Relaxed crystal structures

WIr (Pmma), relaxed in PBE:
{"group": "Pmma", "cell": {"a": 4.482, "b": 2.784, "c": 4.856}, "sites": [["W", "2e", 0.25, 0, 0.1724], ["Ir", "2f", 0.25, 0.5, 0.6768]]}

MoIr (Pmma), relaxed in PBE:
{"group": "Pmma", "cell": {"a": 4.455, "b": 2.774, "c": 4.843}, "sites": [["Mo", "2e", 0.25, 0, 0.1707], ["Ir", "2f", 0.25, 0.5, 0.6756]]}

ReIr (Pmma), relaxed in PBE:
{"group": "Pmma", "cell": {"a": 4.394, "b": 2.741, "c": 4.836}, "sites": [["Re", "2e", 0.25, 0, 0.1637], ["Ir", "2f", 0.25, 0.5, 0.6674]]}

ReOs (Pmma), relaxed in PBE:
{"group": "Pmma", "cell": {"a": 4.387, "b": 2.771, "c": 4.795}, "sites": [["Re", "2e", 0.25, 0, 0.1667], ["Os", "2f", 0.25, 0.5, 0.6699]]}

OsIr (Pmma), relaxed in PBE:
{"group": "Pmma", "cell": {"a": 4.375, "b": 2.751, "c": 4.779}, "sites": [["Ir", "2e", 0.25, 0, 0.1652], ["Os", "2f", 0.25, 0.5, 0.6645]]}

ReB (Pmma), relaxed in PBE:
{"group": "Pmma", "cell": {"a": 2.903, "b": 2.983, "c": 4.978}, "sites": [["Re", "2e", 0.25, 0, 0.229], ["B", "2f", 0.25, 0.5, 0.6069]]}

ReC (Pmma), relaxed in PBE:
{"group": "Pmma", "cell": {"a": 2.769, "b": 2.85, "c": 6.954}, "sites": [["Re", "2e", 0.25, 0, 0.1734], ["C", "2f", 0.25, 0.5, 0.7453]]}

WC (Pmma), relaxed in PBE:
{"group": "Pmma", "cell": {"a": 2.853, "b": 2.959, "c": 6.453}, "sites": [["W", "2e", 0.25, 0, 0.1936], ["C", "2f", 0.25, 0.5, 0.7422]]}

ReCo (Pmma), relaxed in PBE:
{"group": "Pmma", "cell": {"a": 4.197, "b": 2.617, "c": 4.565}, "sites": [["Re", "2e", 0.25, 0, 0.1738], ["Co", "2f", 0.25, 0.5, 0.6585]]}
